Relaxed structures from a DFT study of interstitial H near the interface of SiO2 on Si(001) (model 2)

They can include metastable forms and reference structures, such as a clean host or a free molecule. Learned potentials proposed many of the starting structures, and made any amorphous part.

A periodic cell (H7O84Si167, charge -1), relaxed in HSE06:
258
Lattice="12.1738 0 0 0 12.1738 0 0.0833 -0.0539 29.9199" pbc="T T T"
H 8.252 10.91 0.036
H 12.131 8.168 0.083
Si 9.046 7.082 0.278
Si 4.074 5.24 0.694
O 7.89 8.158 0.661
Si 1 0.411 0.849
Si 5.693 10.362 0.859
O 8.51 5.76 1.05
H 3.537 1.284 1.059
Si 10 3.08 1.096
O 3.801 6.774 1.116
Si 11.172 7.794 1.139
Si 12.169 4.112 1.241
O 2.094 11.432 1.198
Si 4.942 1.73 1.263
Si 11.001 11.674 1.299
Si 7.204 8.939 1.957
O 2.807 9.03 2.003
Si 1.128 2.351 2.311
Si 8.689 4.672 2.259
Si 6.021 12.144 2.317
Si 4.725 3.741 2.386
Si 9.891 1.177 2.452
Si 12.037 6.079 2.498
Si 3.506 7.631 2.474
Si 10.99 9.688 2.517
Si 2.518 10.557 2.511
Si 5.569 7.984 3.545
Si 7.894 0.642 3.606
Si 6.707 4.283 3.568
Si 8.988 9.221 3.608
Si 2.944 3.004 3.709
Si 4.28 11.518 3.738
Si 10.252 5.476 3.85
Si 1.771 6.661 3.76
Si 11.616 1.817 3.864
Si 0.625 10.252 3.871
Si 6.085 6.123 4.942
Si 7.287 2.46 4.981
Si 9.606 7.384 5.044
Si 8.47 11.008 5.028
Si 3.609 1.179 5.059
Si 2.363 4.823 5.09
Si 4.905 9.697 5.054
Si 10.945 3.655 5.165
Si 1.192 8.437 5.195
Si 12.181 12.127 5.155
Si 4.261 5.468 6.346
Si 5.466 1.837 6.366
Si 9.079 3.034 6.428
Si 7.835 6.712 6.414
Si 11.466 7.897 6.445
Si 3.072 9.09 6.435
Si 6.681 10.364 6.414
Si 10.298 11.551 6.423
Si 1.829 0.588 6.473
Si 0.581 4.265 6.51
Si 6.072 0.015 7.747
Si 4.864 3.656 7.742
Si 9.71 1.205 7.776
Si 1.205 2.412 7.819
Si 8.483 4.881 7.767
Si 12.114 6.097 7.826
Si 3.652 7.269 7.77
Si 7.26 8.538 7.777
Si 10.912 9.739 7.793
Si 2.45 10.925 7.792
Si 7.895 0.591 9.12
Si 11.545 1.786 9.148
Si 3.046 3.04 9.135
Si 6.673 4.26 9.135
Si 1.806 6.716 9.134
Si 5.445 7.923 9.139
Si 9.086 9.126 9.135
Si 0.594 10.336 9.129
Si 4.267 11.579 9.126
Si 10.296 5.466 9.164
Si 3.647 1.205 10.503
Si 7.27 2.397 10.472
Si 10.918 3.611 10.481
Si 2.423 4.88 10.467
Si 6.085 6.109 10.482
Si 9.709 7.324 10.496
Si 1.204 8.539 10.515
Si 4.85 9.764 10.492
Si 8.507 10.954 10.496
Si 12.172 12.137 10.523
Si 9.095 2.966 11.822
Si 0.583 4.257 11.794
Si 4.258 5.493 11.818
Si 6.676 10.377 11.841
Si 1.84 0.568 11.88
Si 5.467 1.798 11.869
Si 7.895 6.739 11.856
Si 11.527 7.944 11.859
Si 3.027 9.194 11.867
Si 10.344 11.505 11.876
Si 1.234 2.448 13.135
Si 8.486 4.833 13.092
Si 12.11 6.077 13.133
Si 3.675 7.345 13.139
Si 9.696 1.139 13.209
Si 4.891 3.667 13.169
Si 7.336 8.612 13.215
Si 10.969 9.727 13.326
Si 6.017 12.133 13.262
Si 2.417 10.949 13.352
Si 11.586 1.797 14.439
Si 1.79 6.75 14.376
Si 3.07 3.046 14.486
Si 6.728 4.274 14.521
Si 10.26 5.428 14.461
Si 5.505 7.969 14.505
Si 7.857 0.52 14.59
Si 9.123 9.171 14.695
Si 0.59 10.351 14.769
Si 4.253 11.508 14.751
Si 2.539 4.99 15.675
Si 7.389 2.448 15.836
Si 10.964 3.599 15.766
Si 6.348 6.213 15.8
Si 9.391 7.119 15.857
Si 12.146 0.157 16.007
Si 3.654 1.298 15.951
Si 1.15 8.353 15.975
Si 4.85 9.574 16.113
Si 8.48 10.989 16.141
O 7.86 6.662 16.423
Si 0.608 4.484 16.926
Si 4.221 6.044 17.005
Si 11.475 7.283 17.117
Si 10.091 0.284 17.219
Si 5.556 2.002 17.18
Si 9.339 2.605 17.164
Si 1.785 0.935 17.337
Si 3.204 8.223 17.288
Si 6.746 9.967 17.527
O 12.106 5.845 17.565
O 5.321 3.352 18.055
O 6.005 0.862 18.236
H 2.164 11.982 18.225
Si 1.469 3.029 18.502
O 11.331 8.038 18.539
O 9.116 3.367 18.625
Si 4.281 4.423 18.678
O 2.996 8.499 18.901
O 2.905 3.628 19.008
Si 6.025 11.62 18.994
O 9.99 10.17 19.145
Si 7.283 8.425 19.352
Si 10.512 11.681 19.37
O 6.271 7.146 19.495
O 8.837 7.898 19.45
Si 10.269 8.65 19.559
O 4.54 11.369 19.6
O 0.514 2.993 19.809
O 12.084 11.771 19.806
O 4.892 4.957 20.076
Si 8.916 3.207 20.227
O 7.076 11.71 20.226
O 7.904 1.986 20.509
Si 2.959 8.325 20.512
O 9.654 0.065 20.626
Si 5.408 6.373 20.649
H 7.039 9.244 20.561
O 2.357 0.032 20.8
O 10.334 2.856 20.904
Si 8.131 0.467 21.007
O 8.294 4.507 20.972
O 4.101 7.274 21.004
O 1.468 7.913 20.98
O 11 8.658 20.987
Si 3.683 11.275 20.96
Si 0.773 -0.039 21.139
Si 11.909 2.773 21.195
O 3.267 9.743 21.203
O 0.215 1.339 21.76
Si 12.221 7.927 21.757
O 6.358 6.003 21.915
O 11.74 6.396 21.873
O 0.614 10.976 22.219
O 4.61 11.725 22.194
O 0.065 3.859 22.319
Si 7.398 4.809 22.304
H 7.949 0.321 22.451
O 6.639 3.441 22.74
Si 12.033 5.293 23.002
O 0.131 8.676 23.201
Si 12.197 10.265 23.524
O 8.318 5.249 23.568
Si 4.661 0.008 23.738
O 5.037 1.572 23.722
O 1.232 5.715 23.712
O 10.677 10.785 23.729
Si 6.183 2.641 24.075
O 10.868 5.345 24.103
O 3.192 11.925 24.359
O 5.739 11.385 24.615
Si 9.453 4.853 24.668
O 7.411 1.84 24.766
O 9.576 3.243 24.809
O 0.929 10.652 24.811
O 8.23 10.698 24.864
O 3.34 5.168 25.007
O 5.697 6.332 24.988
O 6.383 8.897 24.987
Si 9.762 11.141 25.02
O 5.587 3.723 25.092
O 9.739 0.585 25.215
Si 1.756 5.326 25.176
Si 6.745 10.416 25.416
Si 2.389 11.017 25.418
Si 8.876 1.939 25.454
Si 4.838 5.066 25.533
O 1.076 3.908 25.596
O 3.165 9.646 25.758
Si 6.071 7.614 25.901
O 9.188 5.558 26.103
O 1.365 6.521 26.184
O 10.421 10.212 26.161
O 2.97 2.515 26.631
Si 1.404 2.872 26.799
O 7.364 7.304 26.813
O 4.803 7.916 26.848
O 2.268 11.856 26.8
O 0.485 1.517 26.861
H 3.347 1.693 26.946
O 8.736 2.207 27.033
O 6.633 10.586 27.03
O 4.829 5.124 27.14
Si 3.659 8.992 27.17
O 12.05 8.399 27.349
Si 8.3 6.105 27.352
Si 1.12 7.353 27.545
Si 11.265 9.814 27.468
Si 0.997 0.191 27.672
O 12.227 11.076 27.773
O 7.372 4.886 27.868
O 2.418 8.254 27.885
O 1.095 3.68 28.147
O 4.272 10.139 28.102
O 5.676 2.916 28.187
Si 5.844 4.512 28.224
O 5.385 0.325 28.267
O 9.666 0.227 28.427
Si 5.705 10.884 28.394
Si 8.953 1.676 28.532
O 9.173 6.676 28.592
O 0.909 6.25 28.719
O 10.209 9.771 28.691
Si 5.947 1.606 29.094
O 1.339 0.679 29.175
O 7.553 1.463 29.296
Si 1.292 4.766 29.308
O 9.787 2.75 29.406
Si 9.702 11.128 29.469
O 5.464 5.153 29.649
O 2.856 4.705 29.769

A periodic cell (H7O84Si167, net moment 1 μB), relaxed in HSE06:
258
Lattice="12.1738 0 0 0 12.1738 0 0.0833 -0.0539 29.9199" pbc="T T T"
Si 9.049 7.135 0.032
H 12.132 8.288 0.069
Si 7.158 9.619 0.162
H 8.358 10.796 0.217
Si 4.122 5.237 0.731
Si 0.998 0.485 0.852
Si 9.95 3.256 1.031
H 3.611 1.13 1.129
Si 11.113 7.877 1.055
Si 12.147 4.194 1.233
O 8.32 6.196 1.152
O 3.963 6.786 1.192
O 2.047 11.473 1.224
Si 5.018 1.553 1.362
Si 10.963 11.82 1.388
O 2.964 9.14 1.922
Si 8.595 4.901 2.157
Si 1.095 2.421 2.311
Si 4.739 3.667 2.366
Si 9.788 1.357 2.458
Si 11.982 6.176 2.459
Si 3.509 7.693 2.478
Si 6.879 9.602 2.503
Si 10.885 9.741 2.492
Si 2.466 10.585 2.533
Si 6.099 11.935 2.513
Si 6.683 4.352 3.53
Si 7.876 0.699 3.719
Si 2.923 3.057 3.698
Si 1.727 6.745 3.721
Si 5.434 8.12 3.715
Si 8.942 9.295 3.706
Si 10.202 5.537 3.798
Si 4.203 11.546 3.826
Si 11.576 1.874 3.856
Si 0.551 10.254 3.854
Si 6.065 6.179 4.934
Si 7.266 2.562 5
Si 12.152 -0.007 5.132
Si 3.571 1.252 5.07
Si 10.912 3.728 5.138
Si 2.341 4.899 5.05
Si 9.585 7.412 5.058
Si 8.484 11.082 5.126
Si 1.145 8.477 5.208
Si 4.79 9.784 5.218
Si 4.227 5.533 6.337
Si 5.439 1.905 6.37
Si 9.069 3.099 6.434
Si 7.807 6.758 6.423
Si 1.792 0.632 6.468
Si 0.559 4.329 6.48
Si 11.433 7.927 6.468
Si 2.97 9.139 6.528
Si 6.656 10.429 6.461
Si 10.317 11.606 6.48
Si 4.824 3.717 7.744
Si 6.047 0.087 7.768
Si 9.698 1.271 7.794
Si 1.17 2.469 7.801
Si 8.458 4.929 7.78
Si 12.094 6.132 7.839
Si 3.61 7.3 7.798
Si 7.232 8.582 7.794
Si 10.9 9.771 7.822
Si 2.386 10.994 7.837
Si 7.878 0.642 9.13
Si 3.012 3.079 9.131
Si 6.643 4.3 9.136
Si 5.416 7.959 9.149
Si 9.062 9.161 9.147
Si 4.239 11.627 9.136
Si 11.529 1.841 9.16
Si 10.274 5.503 9.174
Si 1.776 6.735 9.161
Si 0.557 10.375 9.174
Si 12.137 0.011 10.542
Si 3.618 1.248 10.509
Si 7.245 2.441 10.48
Si 10.895 3.652 10.496
Si 2.397 4.902 10.486
Si 6.06 6.143 10.487
Si 9.689 7.358 10.505
Si 1.185 8.567 10.534
Si 4.825 9.803 10.495
Si 8.484 10.993 10.499
Si 9.072 2.997 11.83
Si 0.56 4.281 11.811
Si 4.24 5.512 11.824
Si 6.655 10.406 11.842
Si 1.818 0.596 11.888
Si 5.444 1.829 11.874
Si 7.874 6.764 11.859
Si 11.508 7.968 11.869
Si 3.011 9.218 11.875
Si 10.314 11.539 11.888
Si 1.212 2.468 13.145
Si 8.465 4.859 13.098
Si 12.089 6.101 13.143
Si 3.661 7.366 13.14
Si 9.666 1.167 13.219
Si 4.874 3.691 13.181
Si 7.319 8.636 13.212
Si 5.998 -0.016 13.264
Si 10.95 9.753 13.326
Si 2.399 10.971 13.353
Si 11.564 1.81 14.442
Si 1.777 6.765 14.373
Si 3.052 3.06 14.489
Si 6.717 4.286 14.531
Si 10.24 5.444 14.467
Si 5.494 7.98 14.502
Si 7.835 0.536 14.601
Si 9.108 9.185 14.691
Si 4.24 11.518 14.748
Si 0.575 10.366 14.765
Si 2.52 5.003 15.673
Si 10.946 3.611 15.767
Si 6.337 6.225 15.801
Si 3.642 1.306 15.943
Si 7.375 2.46 15.852
Si 9.376 7.136 15.858
Si 12.128 0.164 16.002
Si 1.139 8.367 15.967
Si 4.843 9.581 16.107
Si 8.469 10.994 16.141
O 7.845 6.681 16.426
Si 0.588 4.502 16.925
Si 4.211 6.04 17.001
Si 11.465 7.303 17.109
Si 10.087 0.272 17.232
Si 5.536 2 17.184
Si 9.338 2.597 17.167
Si 1.77 0.943 17.318
Si 3.2 8.22 17.263
Si 6.747 9.95 17.521
O 12.088 5.863 17.567
O 5.283 3.337 18.072
O 5.986 0.846 18.225
H 2.134 11.99 18.211
Si 1.441 3.027 18.484
O 11.327 8.08 18.52
O 9.14 3.355 18.632
Si 4.248 4.419 18.682
O 3 8.475 18.876
O 2.863 3.641 19.016
Si 6.011 11.6 18.976
O 9.911 10.152 19.183
Si 7.286 8.395 19.346
O 8.836 7.847 19.438
Si 10.481 11.648 19.39
O 6.27 7.122 19.51
O 4.517 11.32 19.549
Si 10.249 8.632 19.557
O 0.458 2.937 19.769
O 12.048 11.673 19.851
O 4.862 4.947 20.081
Si 8.908 3.193 20.225
O 7.038 11.702 20.229
O 7.888 1.975 20.489
Si 2.943 8.293 20.48
O 9.629 0.062 20.637
H 7.061 9.226 20.55
O 2.338 0.03 20.728
Si 5.394 6.355 20.654
O 8.247 4.486 20.945
O 1.456 7.84 20.922
Si 3.64 11.243 20.894
Si 8.1 0.459 20.999
O 10.313 2.871 20.951
O 4.097 7.272 21.006
O 10.995 8.627 20.982
Si 0.772 12.102 21.138
Si 11.898 2.742 21.179
O 3.199 9.723 21.163
O 0.187 1.302 21.743
Si 12.224 7.877 21.718
O 6.325 5.961 21.933
O 11.724 6.354 21.854
O 4.559 11.674 22.136
O 0.137 3.826 22.283
Si 7.369 4.762 22.287
O 0.736 10.983 22.276
H 7.912 0.325 22.444
O 6.628 3.389 22.754
Si 12.053 5.249 22.968
O 0.197 8.624 23.158
O 8.328 5.173 23.533
Si 0.141 10.199 23.53
O 5.082 1.451 23.69
O 1.223 5.721 23.705
O 10.805 10.74 23.742
Si 4.682 12.072 23.681
Si 6.179 2.551 24.063
O 10.883 5.244 24.068
O 5.793 11.191 24.441
O 3.256 11.843 24.401
Si 9.473 4.7 24.58
O 9.606 3.084 24.654
O 8.305 10.542 24.664
O 7.399 1.766 24.793
O 6.501 8.696 24.916
O 1.042 10.487 24.854
O 3.352 5.183 24.967
O 5.77 6.169 25.013
Si 9.8 11.039 24.962
O 5.514 3.582 25.096
O 9.711 0.464 25.227
Si 1.769 5.351 25.16
Si 6.827 10.248 25.217
Si 8.894 1.85 25.406
Si 4.824 4.957 25.52
Si 2.477 10.936 25.47
O 1.11 3.938 25.62
O 3.353 9.628 25.846
Si 6.181 7.457 25.888
O 9.188 5.283 26.06
O 1.411 6.565 26.17
O 10.385 10.118 26.158
O 3.028 2.463 26.648
O 0.578 1.556 26.83
Si 1.491 2.915 26.816
O 7.463 7.108 26.809
O 6.743 10.467 26.834
O 4.938 7.816 26.855
O 2.286 11.743 26.859
O 8.819 2.2 26.981
O 4.759 4.973 27.134
Si 3.816 8.904 27.221
H 3.712 2.575 27.314
Si 8.324 5.829 27.305
O 12.169 8.489 27.376
Si 11.308 9.856 27.438
Si 1.196 7.381 27.543
Si 1.045 0.228 27.65
O 12.129 11.217 27.722
O 7.311 4.661 27.811
O 2.541 8.208 27.915
O 5.463 2.76 28.247
O 1.206 3.7 28.182
Si 5.776 4.365 28.22
O 4.516 9.963 28.232
Si 5.982 10.664 28.265
O 5.779 0.085 28.447
O 9.454 0.199 28.458
Si 8.965 1.758 28.511
O 9.29 6.259 28.539
O 0.915 6.289 28.706
O 10.275 9.824 28.707
O 1.34 0.693 29.173
Si 5.994 1.521 29.191
O 7.588 1.769 29.335
O 9.928 2.745 29.346
Si 1.309 4.819 29.325
Si 9.859 11.191 29.472
O 5.472 5.087 29.623
O 8.068 8.272 29.566
O 2.857 4.811 29.831

A periodic cell (H6O84Si167), relaxed in r2SCAN:
257
Lattice="12.1738 0 0 0 12.1738 0 0.0833 -0.0539 29.9199" pbc="T T T"
Si 9.043 7.132 -0.002
Si 7.463 9.794 0.009
H 12.147 8.3 0.063
Si 4.127 5.173 0.716
Si 0.919 0.466 0.797
Si 9.957 3.226 0.994
Si 11.103 7.892 1.027
H 3.658 1.005 1.106
O 8.317 6.205 1.144
Si 12.146 4.2 1.204
O 3.929 6.706 1.222
O 1.987 11.465 1.199
Si 10.854 11.797 1.249
Si 5.061 1.447 1.31
O 2.929 9.129 1.883
Si 8.592 4.888 2.113
Si 1.07 2.406 2.276
Si 6.909 9.664 2.316
Si 9.793 1.335 2.438
Si 4.755 3.575 2.352
Si 11.972 6.187 2.428
Si 10.878 9.781 2.448
Si 3.489 7.688 2.459
Si 2.427 10.576 2.497
Si 6.107 11.949 2.649
Si 6.679 4.359 3.506
Si 5.444 8.194 3.627
Si 2.9 3.041 3.673
Si 1.708 6.753 3.712
Si 8.921 9.39 3.663
Si 7.91 0.752 3.772
Si 11.561 1.882 3.844
Si 10.185 5.553 3.771
Si 0.528 10.27 3.843
Si 4.144 11.549 3.848
Si 6.06 6.228 4.881
Si 7.255 2.607 5.026
Si 2.334 4.902 5.027
Si 9.528 7.452 5.009
Si 12.144 0.011 5.132
Si 3.541 1.269 5.086
Si 10.899 3.744 5.125
Si 1.128 8.49 5.195
Si 4.777 9.786 5.211
Si 8.491 11.118 5.162
Si 4.22 5.562 6.303
Si 5.423 1.921 6.375
Si 9.068 3.127 6.449
Si 7.786 6.777 6.406
Si 11.398 7.954 6.434
Si 1.772 0.644 6.487
Si 0.55 4.338 6.466
Si 2.955 9.142 6.522
Si 6.64 10.447 6.469
Si 10.323 11.632 6.503
Si 4.815 3.747 7.732
Si 6.032 0.104 7.78
Si 9.69 1.295 7.811
Si 1.154 2.489 7.81
Si 8.446 4.957 7.782
Si 12.07 6.15 7.812
Si 3.597 7.309 7.795
Si 7.217 8.594 7.795
Si 10.889 9.782 7.828
Si 2.379 11.001 7.843
Si 7.867 0.66 9.143
Si 3.001 3.105 9.131
Si 6.631 4.319 9.138
Si 4.226 11.641 9.149
Si 11.519 1.863 9.179
Si 10.264 5.525 9.175
Si 1.753 6.751 9.152
Si 5.401 7.971 9.155
Si 9.05 9.176 9.154
Si 0.549 10.384 9.183
Si 3.607 1.271 10.515
Si 7.232 2.462 10.491
Si 10.881 3.675 10.511
Si 2.375 4.921 10.49
Si 6.047 6.157 10.498
Si 9.681 7.374 10.515
Si 1.176 8.577 10.543
Si 4.815 9.816 10.509
Si 8.472 11.007 10.511
Si 12.128 0.024 10.553
Si 9.058 3.017 11.847
Si 0.547 4.297 11.83
Si 4.223 5.528 11.834
Si 1.809 0.613 11.9
Si 5.432 1.845 11.888
Si 7.865 6.776 11.871
Si 11.499 7.98 11.885
Si 3.001 9.227 11.89
Si 6.646 10.416 11.86
Si 10.304 11.553 11.903
Si 8.454 4.877 13.122
Si 9.655 1.183 13.236
Si 1.2 2.481 13.166
Si 4.858 3.706 13.198
Si 12.08 6.116 13.167
Si 3.65 7.376 13.16
Si 7.311 8.644 13.233
Si 5.99 -0.001 13.28
Si 10.941 9.764 13.343
Si 2.39 10.985 13.368
Si 1.769 6.773 14.402
Si 11.552 1.824 14.468
Si 3.04 3.071 14.517
Si 10.23 5.461 14.496
Si 5.485 7.985 14.524
Si 7.824 0.552 14.624
Si 6.702 4.302 14.552
Si 9.102 9.193 14.715
Si 0.564 10.378 14.784
Si 4.234 11.529 14.765
Si 2.508 5.01 15.711
Si 10.936 3.626 15.795
Si 6.321 6.232 15.837
Si 7.366 2.479 15.877
Si 9.369 7.148 15.897
Si 12.111 0.171 16.029
Si 3.635 1.312 15.968
Si 1.135 8.382 15.993
Si 4.839 9.591 16.127
Si 8.46 11.002 16.165
O 7.833 6.688 16.462
Si 0.575 4.509 16.966
Si 4.197 6.041 17.05
Si 11.464 7.32 17.144
Si 5.532 2.004 17.211
Si 9.331 2.61 17.2
Si 10.073 0.278 17.273
Si 1.764 0.934 17.341
Si 3.198 8.235 17.292
Si 6.749 9.937 17.542
O 12.087 5.879 17.616
O 5.266 3.323 18.125
O 6.013 0.839 18.228
H 2.123 11.966 18.218
Si 1.423 3.011 18.515
O 11.334 8.123 18.543
O 9.149 3.376 18.663
Si 4.229 4.41 18.73
O 3.015 8.518 18.902
Si 6.011 11.592 18.985
O 2.838 3.634 19.065
O 9.854 10.153 19.236
O 8.841 7.819 19.449
Si 7.287 8.369 19.363
Si 10.452 11.644 19.432
O 6.27 7.093 19.524
O 4.5 11.325 19.526
Si 10.238 8.636 19.589
O 0.418 2.887 19.782
O 12.025 11.639 19.877
O 4.846 4.936 20.13
Si 8.895 3.199 20.255
O 7.026 11.696 20.251
O 7.865 1.979 20.488
Si 2.951 8.316 20.506
H 7.064 9.197 20.571
O 2.321 0.039 20.712
O 9.614 0.076 20.682
Si 5.389 6.351 20.687
O 1.458 7.858 20.923
Si 3.635 11.266 20.885
Si 8.075 0.47 21.024
O 10.289 2.869 21.005
O 8.228 4.496 20.961
O 4.1 7.284 21.026
O 10.988 8.627 21.012
Si 11.878 2.713 21.211
O 3.217 9.743 21.197
Si 0.764 12.079 21.154
Si 12.227 7.867 21.729
O 0.157 1.267 21.774
O 11.738 6.334 21.834
O 6.319 5.968 21.97
O 4.571 11.744 22.097
O 0.163 3.806 22.29
Si 7.367 4.766 22.32
O 0.779 10.943 22.279
H 7.871 0.355 22.47
O 6.635 3.387 22.787
Si 12.076 5.239 22.961
O 0.213 8.591 23.18
Si 0.171 10.172 23.543
O 8.345 5.176 23.551
O 5.087 1.453 23.73
O 1.249 5.735 23.684
O 10.838 10.728 23.727
Si 4.696 12.073 23.662
Si 6.203 2.537 24.1
O 10.907 5.233 24.062
O 5.812 11.156 24.371
O 3.267 11.818 24.371
O 9.629 3.053 24.617
Si 9.501 4.672 24.576
O 8.332 10.53 24.6
O 7.425 1.729 24.803
O 3.385 5.15 24.932
O 6.539 8.666 24.869
O 1.069 10.461 24.868
Si 9.824 11.011 24.948
O 5.801 6.143 25.009
Si 1.804 5.351 25.137
O 9.748 0.438 25.22
O 5.564 3.562 25.157
Si 6.855 10.226 25.157
Si 8.93 1.822 25.398
Si 4.846 4.943 25.529
Si 2.509 10.922 25.469
O 1.117 3.943 25.581
O 3.401 9.623 25.841
Si 6.228 7.442 25.866
O 9.229 5.224 26.069
O 10.39 10.077 26.142
O 1.478 6.563 26.16
O 3.048 2.513 26.615
O 0.597 1.551 26.775
Si 1.494 2.918 26.779
O 7.521 7.088 26.775
O 4.994 7.812 26.844
O 6.773 10.455 26.768
O 2.328 11.753 26.848
O 8.874 2.185 26.972
O 4.75 4.99 27.146
Si 3.875 8.903 27.22
H 3.706 2.549 27.318
Si 8.351 5.796 27.293
O 12.223 8.491 27.352
Si 11.325 9.847 27.43
Si 1.248 7.39 27.531
Si 1.054 0.225 27.609
O 12.147 11.215 27.658
O 7.312 4.642 27.791
O 2.599 8.206 27.919
O 1.175 3.694 28.147
Si 5.78 4.364 28.214
O 4.579 9.968 28.223
Si 6.059 10.659 28.228
O 5.443 2.76 28.252
O 5.827 0.096 28.361
O 9.354 0.097 28.422
Si 8.99 1.679 28.49
O 9.316 6.202 28.539
O 0.966 6.292 28.699
O 10.318 9.765 28.697
O 1.339 0.703 29.136
Si 6.03 1.507 29.137
O 7.608 1.814 29.315
O 9.993 2.632 29.335
Si 1.322 4.805 29.294
O 8.049 8.225 29.509
Si 9.559 11.012 29.472
O 5.497 5.074 29.634
O 2.88 4.736 29.789
